Relaxed structures from a DFT study of In(EtCp) adsorbed on bare Cu(111)

They can include metastable forms and reference structures, such as a clean host or a free molecule. Learned potentials proposed many of the starting structures, and made any amorphous part.

A slab (C7Cu64H9In), relaxed in r2SCAN+rVV10 with the first 32 atoms held:
81
Lattice="10.07 0 0 -5.035 8.7209 0 0 0 27" pbc="T T F"
Cu 0 1.454 5
Cu 2.518 1.454 5
Cu 5.035 1.454 5
Cu 7.553 1.454 5
Cu -1.259 3.634 5
Cu 1.259 3.634 5
Cu 3.776 3.634 5
Cu 6.294 3.634 5
Cu -2.518 5.814 5
Cu 0 5.814 5
Cu 2.518 5.814 5
Cu 5.035 5.814 5
Cu -3.776 7.994 5
Cu -1.259 7.994 5
Cu 1.259 7.994 5
Cu 3.776 7.994 5
Cu 1.259 0.727 7.056
Cu 3.776 0.727 7.056
Cu 6.294 0.727 7.056
Cu 8.811 0.727 7.056
Cu 0 2.907 7.056
Cu 2.518 2.907 7.056
Cu 5.035 2.907 7.056
Cu 7.553 2.907 7.056
Cu -1.259 5.087 7.056
Cu 1.259 5.087 7.056
Cu 3.776 5.087 7.056
Cu 6.294 5.087 7.056
Cu -2.518 7.267 7.056
Cu 0 7.267 7.056
Cu 2.518 7.267 7.056
Cu 5.035 7.267 7.056
Cu 2.485 0.02 9.091
Cu 4.993 0.02 9.106
Cu 7.514 0.022 9.099
Cu 10.034 0.021 9.098
Cu 1.223 2.2 9.105
Cu 3.739 2.201 9.106
Cu 6.255 2.201 9.097
Cu 8.773 2.2 9.099
Cu -0.038 4.384 9.106
Cu 2.48 4.382 9.104
Cu 4.997 4.383 9.106
Cu 7.514 4.381 9.097
Cu -1.295 6.566 9.088
Cu 1.221 6.563 9.107
Cu 3.741 6.563 9.105
Cu 6.258 6.562 9.087
Cu -0.051 1.486 11.135
Cu 2.472 1.488 11.147
Cu 4.992 1.486 11.14
Cu 7.504 1.479 11.134
Cu -1.303 3.655 11.133
Cu 1.214 3.662 11.14
Cu 3.728 3.664 11.141
Cu 6.242 3.652 11.135
Cu -2.563 5.814 11.105
Cu -0.041 5.839 11.149
Cu 2.473 5.84 11.14
Cu 4.987 5.843 11.146
Cu -3.843 8.037 11.116
Cu -1.286 8.036 11.143
Cu 1.217 8.023 11.141
Cu 3.722 8.025 11.136
In -2.589 7.254 13.279
H 6.043 3.833 13.563
H -1.534 3.627 13.924
H 7.671 2.134 14.279
H 4.531 6.101 14.472
C 7.807 3.169 14.602
C 6.485 3.918 14.57
C 5.523 6.309 14.849
C 6.579 5.365 14.937
H 5.763 3.43 15.235
C -4.084 7.566 15.299
C -2.352 6.051 15.432
H -4.66 8.478 15.352
H 8.239 3.159 15.605
H -1.387 5.615 15.643
C -2.713 7.423 15.662
H -2.086 8.178 16.112

A slab (C7Cu64H9In), relaxed in r2SCAN+rVV10 with the first 32 atoms held:
81
Lattice="10.07 0 0 -5.035 8.7209 0 0 0 27" pbc="T T F"
Cu 0 1.454 5
Cu 2.518 1.454 5
Cu 5.035 1.454 5
Cu 7.553 1.454 5
Cu -1.259 3.634 5
Cu 1.259 3.634 5
Cu 3.776 3.634 5
Cu 6.294 3.634 5
Cu -2.518 5.814 5
Cu 0 5.814 5
Cu 2.518 5.814 5
Cu 5.035 5.814 5
Cu -3.776 7.994 5
Cu -1.259 7.994 5
Cu 1.259 7.994 5
Cu 3.776 7.994 5
Cu 1.259 0.727 7.056
Cu 3.776 0.727 7.056
Cu 6.294 0.727 7.056
Cu 8.811 0.727 7.056
Cu 0 2.907 7.056
Cu 2.518 2.907 7.056
Cu 5.035 2.907 7.056
Cu 7.553 2.907 7.056
Cu -1.259 5.087 7.056
Cu 1.259 5.087 7.056
Cu 3.776 5.087 7.056
Cu 6.294 5.087 7.056
Cu -2.518 7.267 7.056
Cu 0 7.267 7.056
Cu 2.518 7.267 7.056
Cu 5.035 7.267 7.056
Cu 2.486 0.021 9.104
Cu 4.997 0.021 9.071
Cu 7.514 0.025 9.099
Cu 10.036 0.022 9.1
Cu 1.223 2.199 9.103
Cu 3.741 2.195 9.104
Cu 6.255 2.197 9.105
Cu 8.774 2.202 9.102
Cu -0.038 4.38 9.101
Cu 2.481 4.379 9.101
Cu 5 4.38 9.104
Cu 7.515 4.381 9.101
Cu -1.294 6.564 9.101
Cu 1.218 6.56 9.1
Cu 3.74 6.561 9.102
Cu 6.258 6.561 9.103
Cu -0.047 1.48 11.136
Cu 2.467 1.481 11.15
Cu 4.991 1.504 11.134
Cu 7.511 1.482 11.145
Cu -1.306 3.658 11.138
Cu 1.212 3.657 11.133
Cu 3.73 3.663 11.139
Cu 6.25 3.666 11.143
Cu -2.569 5.832 11.141
Cu -0.05 5.836 11.137
Cu 2.479 5.834 11.134
Cu 4.991 5.839 11.14
Cu -3.829 8.018 11.141
Cu -1.327 8.002 11.129
Cu 1.235 8.008 11.11
Cu 3.739 8.019 11.133
In 4.973 0.01 13.283
H 2.445 6.027 13.561
H 0.261 4.801 13.893
H 1.662 3.792 14.234
C 1.111 4.672 14.572
C 2.007 5.9 14.567
H 2.944 8.676 14.71
C 1.324 7.17 14.964
C 1.925 8.456 14.996
H 2.867 5.739 15.227
C 6.005 0.68 15.44
C -0.025 7.324 15.372
H -0.755 6.534 15.465
H 6.171 1.737 15.588
H 0.717 4.467 15.57
C -0.256 8.705 15.672
H 3.872 0.405 16.079

A slab (C7Cu64H9In), relaxed in r2SCAN+rVV10 with the first 32 atoms held:
81
Lattice="10.07 0 0 -5.035 8.7209 0 0 0 27" pbc="T T F"
Cu 0 1.454 5
Cu 2.518 1.454 5
Cu 5.035 1.454 5
Cu 7.553 1.454 5
Cu -1.259 3.634 5
Cu 1.259 3.634 5
Cu 3.776 3.634 5
Cu 6.294 3.634 5
Cu -2.518 5.814 5
Cu 0 5.814 5
Cu 2.518 5.814 5
Cu 5.035 5.814 5
Cu -3.776 7.994 5
Cu -1.259 7.994 5
Cu 1.259 7.994 5
Cu 3.776 7.994 5
Cu 1.259 0.727 7.056
Cu 3.776 0.727 7.056
Cu 6.294 0.727 7.056
Cu 8.811 0.727 7.056
Cu 0 2.907 7.056
Cu 2.518 2.907 7.056
Cu 5.035 2.907 7.056
Cu 7.553 2.907 7.056
Cu -1.259 5.087 7.056
Cu 1.259 5.087 7.056
Cu 3.776 5.087 7.056
Cu 6.294 5.087 7.056
Cu -2.518 7.267 7.056
Cu 0 7.267 7.056
Cu 2.518 7.267 7.056
Cu 5.035 7.267 7.056
Cu 2.479 0.023 9.102
Cu 4.999 0.02 9.101
Cu 7.518 0.019 9.099
Cu 10.033 0.02 9.101
Cu 1.216 2.207 9.111
Cu 3.738 2.203 9.103
Cu 6.257 2.201 9.103
Cu 8.778 2.199 9.096
Cu -0.033 4.381 9.07
Cu 2.473 4.385 9.11
Cu 4.996 4.382 9.101
Cu 7.517 4.384 9.098
Cu -1.296 6.559 9.099
Cu 1.225 6.559 9.097
Cu 3.74 6.563 9.101
Cu 6.258 6.561 9.107
Cu -0.048 1.472 11.145
Cu 2.473 1.478 11.143
Cu 4.985 1.479 11.135
Cu 7.502 1.47 11.134
Cu -1.327 3.637 11.1
Cu 3.731 3.659 11.14
Cu 6.237 3.659 11.134
Cu 2.478 5.847 11.146
Cu 4.99 5.842 11.137
Cu -0.037 5.873 11.108
Cu -3.822 8.02 11.138
Cu -1.307 8.029 11.138
Cu 1.216 8.029 11.137
Cu 3.732 8.019 11.14
Cu 1.223 3.655 11.156
Cu -2.56 5.84 11.151
In -0.171 4.454 13.279
H 6.237 3.602 13.56
H 7.63 1.518 13.91
H 5.925 1.271 14.28
H -2.943 6.178 14.342
C 6.824 1.806 14.594
C 6.592 3.308 14.564
C -2.177 5.54 14.761
C -2.28 4.133 14.911
H 5.77 3.572 15.24
C -0.91 5.963 15.212
H -0.54 6.978 15.217
C -1.049 3.674 15.447
H 7.093 1.46 15.595
C -0.188 4.812 15.638
H -0.811 2.657 15.718
H 0.782 4.801 16.112

A slab (C7Cu64H9In), relaxed in r2SCAN+rVV10 with the first 32 atoms held:
81
Lattice="10.07 0 0 -5.035 8.7209 0 0 0 27" pbc="T T F"
Cu 0 1.454 5
Cu 2.518 1.454 5
Cu 5.035 1.454 5
Cu 7.553 1.454 5
Cu -1.259 3.634 5
Cu 1.259 3.634 5
Cu 3.776 3.634 5
Cu 6.294 3.634 5
Cu -2.518 5.814 5
Cu 0 5.814 5
Cu 2.518 5.814 5
Cu 5.035 5.814 5
Cu -3.776 7.994 5
Cu -1.259 7.994 5
Cu 1.259 7.994 5
Cu 3.776 7.994 5
Cu 1.259 0.727 7.056
Cu 3.776 0.727 7.056
Cu 6.294 0.727 7.056
Cu 8.811 0.727 7.056
Cu 0 2.907 7.056
Cu 2.518 2.907 7.056
Cu 5.035 2.907 7.056
Cu 7.553 2.907 7.056
Cu -1.259 5.087 7.056
Cu 1.259 5.087 7.056
Cu 3.776 5.087 7.056
Cu 6.294 5.087 7.056
Cu -2.518 7.267 7.056
Cu 0 7.267 7.056
Cu 2.518 7.267 7.056
Cu 5.035 7.267 7.056
Cu 2.485 0.021 9.1
Cu 5.001 0.02 9.072
Cu 7.512 0.024 9.105
Cu 10.034 0.022 9.102
Cu 1.222 2.201 9.101
Cu 3.741 2.198 9.1
Cu 6.258 2.198 9.102
Cu 8.774 2.203 9.102
Cu -0.039 4.382 9.101
Cu 2.48 4.381 9.101
Cu 5 4.382 9.102
Cu 7.517 4.382 9.101
Cu -1.292 6.564 9.103
Cu 1.217 6.564 9.104
Cu 3.74 6.562 9.104
Cu 6.259 6.562 9.102
Cu -0.046 1.481 11.137
Cu 2.466 1.482 11.139
Cu 4.992 1.508 11.119
Cu 7.512 1.484 11.147
Cu -1.304 3.66 11.142
Cu 1.209 3.661 11.131
Cu 3.731 3.667 11.134
Cu 6.253 3.668 11.14
Cu -2.567 5.835 11.141
Cu -0.047 5.835 11.146
Cu 2.477 5.836 11.137
Cu 4.992 5.841 11.138
Cu -3.827 8.019 11.138
Cu -1.326 8.006 11.123
Cu 1.237 8.006 11.132
Cu 3.739 8.019 11.14
In 5.005 0.033 13.279
H 1.96 1.927 13.696
H 3.688 3.759 13.829
H 2.076 4.322 14.257
C 2.887 3.66 14.57
C 2.401 2.222 14.663
C 3.461 1.235 15.043
H -2.689 8.027 15.007
C -1.76 8.554 15.175
C 4.825 1.508 15.326
H 5.293 2.48 15.308
H 1.579 2.151 15.383
H 3.271 4.017 15.529
C 5.479 0.28 15.646
C -0.528 7.96 15.556
H -0.358 6.914 15.761
H 6.509 0.168 15.952

A slab (C7Cu64H9In), relaxed in rev-vdW-DF2 with the first 32 atoms held:
81
Lattice="10.204 0 0 -5.102 8.8369 0 0 0 27.3591" pbc="T T F"
Cu 0 1.473 5.066
Cu 2.551 1.473 5.066
Cu 5.102 1.473 5.066
Cu 7.653 1.473 5.066
Cu -1.276 3.682 5.066
Cu 1.276 3.682 5.066
Cu 3.826 3.682 5.066
Cu 6.378 3.682 5.066
Cu -2.551 5.891 5.066
Cu 0 5.891 5.066
Cu 2.551 5.891 5.066
Cu 5.102 5.891 5.066
Cu -3.826 8.1 5.066
Cu -1.276 8.1 5.066
Cu 1.276 8.1 5.066
Cu 3.826 8.1 5.066
Cu 1.276 0.737 7.15
Cu 3.826 0.737 7.15
Cu 6.378 0.737 7.15
Cu 8.928 0.737 7.15
Cu 0 2.946 7.15
Cu 2.551 2.946 7.15
Cu 5.102 2.946 7.15
Cu 7.653 2.946 7.15
Cu -1.276 5.155 7.15
Cu 1.276 5.155 7.15
Cu 3.826 5.155 7.15
Cu 6.378 5.155 7.15
Cu -2.551 7.364 7.15
Cu 0 7.364 7.15
Cu 2.552 7.364 7.15
Cu 5.102 7.364 7.15
Cu 2.521 0.018 9.211
Cu 5.061 0.017 9.225
Cu 7.615 0.019 9.216
Cu 10.169 0.02 9.214
Cu 1.242 2.227 9.222
Cu 3.793 2.229 9.223
Cu 6.341 2.227 9.214
Cu 8.892 2.227 9.216
Cu -0.035 4.439 9.222
Cu 2.516 4.438 9.222
Cu 5.067 4.439 9.225
Cu 7.617 4.437 9.214
Cu 1.241 6.648 9.223
Cu 3.795 6.647 9.225
Cu 6.344 6.647 9.207
Cu -1.31 6.651 9.209
Cu -0.047 1.503 11.282
Cu 2.51 1.506 11.29
Cu 5.062 1.5 11.288
Cu 7.61 1.494 11.282
Cu -1.314 3.699 11.279
Cu 1.236 3.707 11.288
Cu 3.783 3.709 11.289
Cu 6.332 3.694 11.28
Cu -2.591 5.884 11.253
Cu -0.034 5.911 11.293
Cu 2.511 5.914 11.287
Cu 5.062 5.917 11.299
Cu -3.89 8.143 11.257
Cu -1.302 8.136 11.293
Cu 1.237 8.124 11.29
Cu 3.776 8.129 11.281
In -2.655 7.327 13.473
H 6.28 3.65 13.791
H -1.437 3.923 14.227
H 4.423 5.703 14.247
H 8.163 2.319 14.69
C 5.305 6.101 14.75
C 6.664 3.887 14.806
C 8.102 3.391 14.929
C 6.473 5.353 15.064
H 4.758 8.247 15.054
C 5.477 7.438 15.173
H 6.014 3.316 15.495
C -2.812 6.247 15.684
C -3.434 7.555 15.755
H -1.707 3.534 15.946
H -1.849 5.984 16.116
H -3.027 8.425 16.265

A slab (C7Cu64H9In), relaxed in vdW-DF2 with the first 32 atoms held:
81
Lattice="10.6168 0 0 -5.3084 9.1944 0 0 0 28.4661" pbc="T T F"
Cu 0 1.533 5.271
Cu 2.655 1.533 5.271
Cu 5.308 1.533 5.271
Cu 7.963 1.533 5.271
Cu -1.327 3.831 5.271
Cu 1.327 3.831 5.271
Cu 3.981 3.831 5.271
Cu 6.636 3.831 5.271
Cu -2.655 6.13 5.271
Cu 0 6.13 5.271
Cu 2.655 6.13 5.271
Cu 5.308 6.13 5.271
Cu -3.981 8.428 5.271
Cu -1.327 8.428 5.271
Cu 1.327 8.428 5.271
Cu 3.981 8.428 5.271
Cu 1.327 0.766 7.439
Cu 3.981 0.766 7.439
Cu 6.636 0.766 7.439
Cu 9.289 0.766 7.439
Cu 0 3.065 7.439
Cu 2.655 3.065 7.439
Cu 5.308 3.065 7.439
Cu 7.963 3.065 7.439
Cu -1.327 5.363 7.439
Cu 1.327 5.363 7.439
Cu 3.981 5.363 7.439
Cu 6.636 5.363 7.439
Cu -2.655 7.662 7.439
Cu 0 7.662 7.439
Cu 2.655 7.662 7.439
Cu 5.308 7.662 7.439
Cu 2.629 0.013 9.587
Cu 5.277 0.014 9.59
Cu 7.933 0.017 9.584
Cu 10.59 0.016 9.585
Cu 1.299 2.315 9.587
Cu 3.956 2.316 9.587
Cu 6.608 2.312 9.581
Cu 9.259 2.313 9.584
Cu -0.027 4.611 9.587
Cu 2.626 4.613 9.589
Cu 5.28 4.613 9.59
Cu 7.934 4.615 9.587
Cu -1.357 6.915 9.587
Cu 1.302 6.914 9.587
Cu 3.955 6.912 9.591
Cu 6.611 6.912 9.587
Cu 7.934 1.548 11.745
Cu -0.035 1.557 11.743
Cu 2.625 1.567 11.738
Cu 5.284 1.554 11.747
Cu -1.352 3.841 11.74
Cu 1.3 3.849 11.749
Cu 6.603 3.833 11.735
Cu 3.95 3.85 11.745
Cu -2.684 6.114 11.733
Cu -0.011 6.137 11.736
Cu 2.627 6.146 11.746
Cu 5.272 6.142 11.743
Cu 1.305 8.445 11.75
Cu -4.037 8.463 11.73
Cu -1.329 8.463 11.742
Cu 3.942 8.45 11.74
In -2.691 7.655 14.148
H 6.513 3.724 14.561
H 4.685 5.752 14.702
H -1.613 4.153 14.803
C 5.488 6.202 15.27
H 8.536 2.565 15.418
C 6.938 4.043 15.521
H 4.785 8.305 15.522
C 8.425 3.64 15.578
C 6.66 5.519 15.714
C 5.535 7.549 15.706
H 6.39 3.477 16.287
C -3.169 6.463 16.433
C -3.872 7.735 16.43
H -1.747 3.882 16.547
H -2.26 6.256 16.977
H -3.579 8.616 16.98
